Relaxed surfaces of TeF6CO2 (R-3)

Miller indices refer to the conventional cell with roughly a = 7.2 Å, c = 9.5 Å. A slab's termination, or an adsorbate's site, needn't be the most stable one. Unless it was free, the lattice is the bulk crystal's, which may come from another functional.

A (11-20) slab (3 C, 18 F, 6 O and 3 Te atoms), relaxed in r2SCAN+rVV10:
30
Lattice="5.2641 0 0 0.3759 7.567 0 0 0 24.5346" pbc="T T F"
F 5.216 7.191 7.198
F 1.943 0.591 7.567
F 5.094 2.049 8.049
O 2.378 3.487 8.283
C 3.235 4.23 8.525
Te 0.442 0.412 8.608
O 4.092 4.977 8.761
F 1.423 6.341 9.173
F 4.212 0.228 9.659
F 1.328 1.215 10.004
F 4.53 3.009 10.88
F 1.679 3.913 11.205
F 4.895 5.437 11.701
O 2.23 6.733 12.053
C 2.632 0 12.267
Te 0.188 3.783 12.267
O 3.41 0.834 12.482
F 0.746 2.13 12.833
F 3.961 3.654 13.33
F 1.11 4.558 13.654
F 4.312 6.352 14.53
F 1.428 7.339 14.875
F 4.217 1.226 15.362
O 1.548 2.59 15.774
Te 5.198 7.155 15.927
C 2.405 3.337 16.009
O 3.262 4.08 16.252
F 0.546 5.518 16.486
F 3.697 6.976 16.968
F 0.424 0.376 17.336

A (3-1-21) slab (5 C, 30 F, 10 O and 5 Te atoms), relaxed in r2SCAN+rVV10 with the first 20 atoms held:
50
Lattice="5.2641 0 0 -0.5639 11.9245 0 0 0 26.1809" pbc="T T F"
O 2.762 7.678 11.522
F 3.33 4.813 11.606
F 0.125 6.406 11.663
F 4.246 1.355 11.769
F 0.454 3.847 11.845
C 2.068 8.563 11.807
F 1.37 0.389 12.008
F 4.012 10.72 11.952
O 1.375 9.449 12.092
Te 5.076 0.24 12.967
O 2.95 2.956 13.842
F 3.518 0.091 13.926
F 0.313 1.684 13.982
C 2.256 3.841 14.127
F 3.87 8.558 14.089
F 0.078 11.049 14.165
F 4.2 5.998 14.271
F 0.994 7.592 14.328
O 1.563 4.727 14.412
Te 4.7 7.443 15.286
F 4.087 10.727 7.122
F 4.283 8.151 7.316
F 1.155 9.631 7.318
Te -0.391 9.576 8.308
O 3.364 0.576 9.082
F 3.335 9.515 9.306
F 0.207 10.99 9.315
C 2.545 1.345 9.377
F 4.045 6.062 9.444
F 0.423 8.414 9.478
F 4.392 3.511 9.635
O 1.724 2.114 9.663
F 1.174 5.117 9.68
Te 4.887 4.962 10.646
F 3.142 7.294 16.247
F -0.069 8.885 16.304
O 2.599 10.277 16.299
F 3.864 3.998 16.48
F 0.269 6.329 16.485
F 4.12 1.426 16.63
C 1.78 11.048 16.585
F 0.964 2.934 16.65
O 0.963 11.819 16.877
Te 4.69 2.845 17.649
F 3.148 2.747 18.638
F 0.002 4.27 18.65
F 0.236 1.698 18.825
O 2.655 5.77 18.753
C 2.02 6.74 18.812
O 1.389 7.712 18.879

A (10-11) slab (3 C, 18 F, 6 O and 3 Te atoms), relaxed in r2SCAN+rVV10 with the first 12 atoms held:
30
Lattice="5.2641 0 0 -0.188 5.2607 0 0 0 29.5987" pbc="T T F"
F 0.313 1.03 11.953
O 2.95 2.233 12.388
C 2.256 2.902 13.034
O 1.563 3.571 13.68
F 4.2 4.775 14.115
F 1.182 0.919 14.868
F 4.058 1.892 15.079
Te 4.888 0.363 15.663
F 0.266 4.094 16.246
F 3.143 5.067 16.458
F 0.125 1.211 17.211
O 2.762 2.415 17.645
O 3.152 1.95 7.085
C 2.453 2.685 7.649
O 1.75 3.421 8.208
F 4.399 4.649 8.826
F 1.365 0.801 9.599
F 4.23 1.739 9.842
Te 5.081 0.208 10.389
F 0.489 3.94 10.933
F 3.348 4.874 11.182
C 2.07 3.096 18.281
O 1.378 3.777 18.917
F 4.005 4.965 19.4
F 0.965 1.14 20.141
F 3.816 2.061 20.413
Te 4.697 0.54 20.954
F 0.113 4.288 21.518
F 2.971 5.21 21.765
F 5.19 1.392 22.502

A (21-31) slab (5 C, 30 F, 10 O and 5 Te atoms), relaxed in r2SCAN+rVV10 with the first 17 atoms held:
50
Lattice="5.2641 0 0 0.5639 11.9245 0 0 0 26.7851" pbc="T T F"
F 4.998 9.477 11.769
F 3.894 2.042 11.939
O 2.315 5.197 11.948
C 3.008 6.082 12.233
O 3.701 6.968 12.518
F 2.122 10.122 12.527
F 1.018 2.687 12.697
F 1.064 7.918 13.374
Te 0.564 9.684 13.393
F 5.327 11.449 13.411
F 4.81 4.755 14.089
O 2.127 0.475 14.267
F 4.27 9.245 14.258
C 2.82 1.36 14.552
O 3.513 2.246 14.837
F 1.934 5.4 14.846
F 1.394 9.89 15.016
F 4.711 6.82 7.098
F 1.772 7.648 7.882
F 0.881 5.353 8.684
Te 5.513 7.075 8.728
F 4.869 8.793 8.77
F 4.61 2.318 9.453
F 3.978 6.49 9.556
O 2.216 10.046 9.592
C 3.049 10.822 9.82
O 3.88 11.601 10.039
F 1.738 2.928 10.2
F 1.042 7.322 10.363
F 0.678 0.726 11.035
Te 0.185 2.496 11.072
F 4.956 4.264 11.122
F 0.882 3.182 15.67
Te 0.379 4.946 15.711
F 5.141 6.712 15.75
F 4.85 0.201 16.448
F 4.085 4.495 16.571
O 2.526 7.759 16.794
C 3.353 8.548 16.998
F 1.941 0.938 17.246
O 4.183 9.333 17.206
F 1.207 5.138 17.335
F 1.543 10.578 18.001
Te 0.398 0.392 18.082
F 5.088 2.136 18.158
F 4.685 11.781 18.92
O 2.504 3.253 19.231
C 3.168 4.201 19.323
O 3.832 5.148 19.425
F 1.208 0.578 19.715

A (01-12) slab (3 C, 18 F, 6 O and 3 Te atoms), relaxed in r2SCAN+rVV10:
30
Lattice="5.2641 0 0 0 7.3104 0 0 0 25.1992" pbc="T T F"
F 4.09 0.637 7.113
O 2.867 3.685 7.753
F 0.288 5.962 7.913
F 1.009 1.081 8.444
Te 4.752 0.087 8.73
C 2.185 3.743 8.689
F 3.237 6.397 9.004
F 3.958 1.533 9.536
O 1.499 3.801 9.625
F 0.164 6.851 10.346
F 4.131 4.238 10.956
O 2.825 7.25 11.722
F 0.271 2.222 11.814
F 0.973 4.646 12.431
C 2.068 0 12.6
Te 4.7 3.655 12.6
F 3.164 2.664 12.768
F 3.866 5.088 13.385
O 1.311 0.06 13.477
F 0.005 3.072 14.243
F 3.972 0.459 14.854
O 2.637 3.509 15.575
F 0.178 5.777 15.664
F 0.899 0.913 16.195
C 1.952 3.567 16.511
Te 4.648 7.223 16.469
F 3.127 6.229 16.756
F 3.848 1.349 17.286
O 1.269 3.626 17.447
F 0.046 6.674 18.086

A (2-1-13) slab (5 C, 30 F, 10 O and 5 Te atoms), relaxed in r2SCAN+rVV10 with the first 19 atoms held:
50
Lattice="5.2641 0 0 0.188 11.6 0 0 0 27.2923" pbc="T T F"
F 1.252 3.891 11.899
C 3.384 8.391 12.13
F 1.582 10.672 12.077
F 5.186 6.111 12.182
F 0.063 1.292 12.361
O 4.077 8.695 13.009
F 2.31 5.892 13.153
Te 0.752 4.936 13.322
F 4.458 3.981 13.491
O 2.691 1.177 13.635
F 1.44 8.58 14.283
C 3.384 1.481 14.514
F 1.582 3.761 14.461
F 5.374 10.8 14.567
F 0.251 5.981 14.745
O 4.077 1.784 15.393
F 2.498 10.581 15.537
Te 0.94 9.625 15.706
F 4.646 8.67 15.875
F 1.138 6.207 7.102
F 5.032 8.396 7.418
F 2.15 8.197 8.412
Te 0.609 7.214 8.54
F 4.323 6.229 8.647
O 2.58 3.405 8.747
F 1.325 10.847 9.509
C 3.216 3.716 9.666
F 1.429 6.02 9.668
F 5.05 1.439 9.78
F 5.332 8.211 9.984
O 3.854 4.027 10.585
F 2.153 1.235 10.814
Te 0.599 0.267 10.935
F 4.487 10.906 11.035
O 2.689 8.088 11.252
O 2.92 5.853 16.074
F 1.468 1.715 16.765
F 1.763 8.457 16.855
F 5.324 3.892 16.962
C 3.542 6.185 16.996
F 0.435 10.675 17.125
O 4.162 6.516 17.92
F 2.381 3.74 18.107
F 4.569 1.732 18.221
Te 0.841 2.736 18.155
O 3.048 10.557 18.511
C 3.854 10.778 19.318
F 1.639 1.597 19.351
F 0.22 3.762 19.54
O 4.659 10.996 20.124

A (3-2-12) slab (5 C, 30 F, 10 O and 5 Te atoms), relaxed in r2SCAN+rVV10:
50
Lattice="7.5763 0 0 -0.2612 9.0047 0 0 0 25.818" pbc="T T F"
F 6.997 2.017 7.357
F 1.866 2.736 7.819
F -0.056 4.439 8.129
O 6.534 7.776 8.147
C -0.016 7.43 8.565
Te 0.309 2.761 8.777
O 1.015 7.09 8.978
F 3.342 5.017 9.163
F 0.655 1.078 9.428
F 6.311 2.794 9.726
O 3.51 1.561 9.916
F 3.855 7.436 9.939
F 5.707 5.626 10.004
F 1.172 3.494 10.223
C 4.267 1.158 10.698
Te 4.012 5.772 10.694
F 4.155 4.101 11.443
F 2.318 5.929 11.389
F 7.087 8.019 11.428
O 5.027 0.754 11.476
F 1.878 8.849 12.042
F 0.137 1.465 12.249
F 4.698 6.525 12.218
O 6.982 4.64 12.402
C 0.392 4.298 12.909
Te 0.261 8.8 12.909
O 1.378 3.955 13.416
F 3.661 2.07 13.6
F 0.647 7.13 13.569
F 6.221 8.751 13.776
O 3.333 7.842 14.342
F 1.273 0.576 14.39
F 6.042 2.666 14.429
F 4.205 4.494 14.375
Te 4.348 2.823 15.124
C 4.093 7.438 15.12
F 7.188 5.102 15.595
F 2.653 2.969 15.814
F 4.505 1.159 15.88
O 4.85 7.035 15.902
F 2.049 5.801 16.092
F 0.129 7.518 16.39
F 5.018 3.578 16.655
O 7.345 1.506 16.84
Te 0.475 5.834 17.041
C 0.799 1.165 17.253
O 1.826 0.819 17.671
F 0.84 4.157 17.689
F 6.494 5.86 17.999
F 1.363 6.579 18.461

A (11-23) slab (5 C, 30 F, 10 O and 5 Te atoms), relaxed in r2SCAN+rVV10 with the first 19 atoms held:
50
Lattice="5.2641 0 0 -0.188 11.6 0 0 0 27.6339" pbc="T T F"
O 2.762 3.399 11.592
F 3.143 6.301 11.735
F 4.2 0.192 11.899
C 2.068 3.702 12.471
F -0.063 7.212 13.044
F 0.994 1.103 13.207
O 1.375 4.006 13.351
F 0.078 10.219 13.491
Te 4.7 0.247 13.664
F 3.87 1.874 13.836
O 2.574 8.088 13.976
F 2.955 10.99 14.12
F 4.012 4.881 14.283
C 1.88 8.391 14.856
F 5.201 0.302 15.428
F 0.806 5.792 15.592
O 1.187 8.695 15.735
F 0.078 3.309 15.875
Te 4.512 4.936 16.048
F 4.27 2.473 7.111
F 1.089 3.397 8.365
F 0.404 0.908 8.623
Te 4.818 2.519 8.86
F 3.975 4.133 9.072
O 2.689 10.246 9.111
F 3.29 1.63 9.357
F 4.189 7.135 9.519
C 2.041 10.609 10.002
F 0.112 2.551 10.609
F 0.983 8.035 10.816
O 1.389 10.97 10.894
F 0.279 5.56 11.075
Te 4.69 7.175 11.281
F 3.857 8.798 11.474
F 3.68 6.562 16.227
O 2.558 1.148 16.445
F 2.954 4.08 16.506
F 3.788 9.617 16.77
C 1.932 1.53 17.346
F 5.012 4.984 17.811
F 0.683 10.502 17.93
O 1.309 1.912 18.247
F -0.056 8.017 18.248
Te 4.418 9.654 18.493
F 3.618 11.287 18.751
O 2.409 5.871 18.859
F 2.88 8.827 19.067
C 1.647 6.113 19.701
F 5.043 9.688 20.215
O 0.889 6.356 20.546

A (0001) slab (4 C, 24 F, 8 O and 4 Te atoms), relaxed in r2SCAN+rVV10 with the first 16 atoms held:
40
Lattice="7.3104 0 0 -3.6552 6.331 0 0 0 27.4837" pbc="T T F"
C 0 4.221 11.436
F 0.524 1.409 11.956
F -2.697 5.173 11.956
F 2.173 6.08 11.956
O 0 4.221 12.596
Te 0 0 13.009
O 3.655 2.11 13.422
F 1.482 0.251 14.062
F 6.352 1.158 14.062
F 3.131 4.922 14.062
C 3.655 2.11 14.582
F 0.958 3.063 15.102
F -1.482 3.97 15.102
F 0.524 5.63 15.102
O 3.655 2.11 15.742
Te 0 4.221 16.155
O 0 0 7.152
C 0 0 8.311
F 4.569 0.928 8.808
F 2.175 1.91 8.808
F 4.222 3.493 8.808
O 0 0 9.474
Te 3.655 2.11 9.875
O 0 4.221 10.276
F 3.097 0.713 10.923
F 5.145 2.326 10.923
F 2.724 3.293 10.923
O 0 0 16.654
F -0.522 2.821 17.222
F 1.473 4.469 17.222
F -0.951 5.373 17.222
C 0 0 17.816
F 4.645 0.979 18.143
F 2.181 1.819 18.143
F 4.14 3.533 18.143
O 0 0 18.976
Te 3.655 2.11 19.2
F 3.174 0.687 20.25
F 5.128 2.406 20.25
F 2.663 3.238 20.25

A (02-21) slab (4 C, 24 F, 8 O and 4 Te atoms), relaxed in r2SCAN+rVV10 with the first 14 atoms held:
40
Lattice="7.3104 0 0 -3.6552 6.6363 0 0 0 26.8038" pbc="T T F"
F -1.482 3.545 11.705
Te 0 4.623 11.802
F 1.482 5.701 11.899
F 0.958 3.257 12.565
O 3.655 1.361 12.933
F -3.131 6.384 13.132
C 3.655 2.461 13.302
F -0.524 5.173 13.472
O 3.655 3.561 13.671
F 6.352 1.665 14.04
F 2.173 5.857 14.706
Te 0 0.298 14.803
F 1.482 1.376 14.9
F -2.697 5.568 15.566
F 4.233 1.625 7.093
F 2.703 3.525 7.968
F 2.228 1.065 8.627
Te 3.678 2.187 8.749
F 5.147 3.278 8.86
F 4.643 0.822 9.517
O 3.623 5.683 9.833
F 0.517 4.091 10.126
C 0.009 0.128 10.252
F 3.124 2.729 10.411
O 0.048 1.212 10.665
F -0.968 5.992 11.051
O -0.053 3.683 15.965
F 4.215 2.211 16.184
C -0.008 4.768 16.377
F 6.787 0.843 16.475
O 0.038 5.851 16.79
F 2.672 4.089 17.099
F 2.176 1.61 17.67
Te 3.633 2.714 17.85
F 5.086 3.82 18.023
F 4.582 1.338 18.606
O 3.674 6.332 19.178
C -0.003 0.84 19.371
F 3.044 3.208 19.513
O -0.021 1.984 19.573

A (12-32) slab (5 C, 30 F, 10 O and 5 Te atoms), relaxed in r2SCAN+rVV10:
50
Lattice="7.5763 0 0 0.2612 9.0047 0 0 0 26.4297" pbc="T T F"
F 7.463 2.699 7.147
F 0.896 4.639 8.547
O 6.722 7.083 8.516
F 1.887 2.241 8.716
C 0.219 7.414 8.809
Te 0.223 2.976 8.929
F 6.124 3.705 9.114
O 1.295 7.745 9.094
F 3.844 0.012 9.225
F 7.106 1.316 9.31
O 3.263 4.449 10.306
F 0.54 3.243 10.717
F 4.626 1.81 10.908
C 4.193 4.728 10.942
F 5.895 8.403 10.991
Te 3.944 0.111 11.051
F 2.243 0.802 11.124
F 3.503 7.424 11.193
F 0.271 6.103 11.397
O 5.123 5.01 11.576
O 6.965 1.309 12.731
F 4.058 0.217 12.878
F 2.172 5.367 12.988
F 1.269 7.81 13.063
C 0.392 1.637 13.215
Te 0.522 6.14 13.215
F 7.352 4.469 13.366
F 6.449 6.912 13.442
F 4.302 3.058 13.552
O 1.395 1.965 13.698
O 3.498 7.269 14.854
F 0.774 6.176 15.033
F 5.118 4.855 15.236
F 6.117 2.473 15.306
Te 4.416 3.164 15.379
F 2.726 3.876 15.438
F 3.734 1.464 15.522
C 4.428 7.551 15.488
F 0.243 0.031 15.712
O 5.358 7.83 16.124
F 1.253 1.958 17.119
F 4.516 3.262 17.204
O 7.326 4.534 17.336
F 2.497 8.574 17.315
Te 0.561 0.298 17.501
C 0.825 4.866 17.621
F 6.472 1.033 17.714
O 1.899 5.196 17.914
F 7.725 7.64 17.882
F 0.897 0.575 19.282
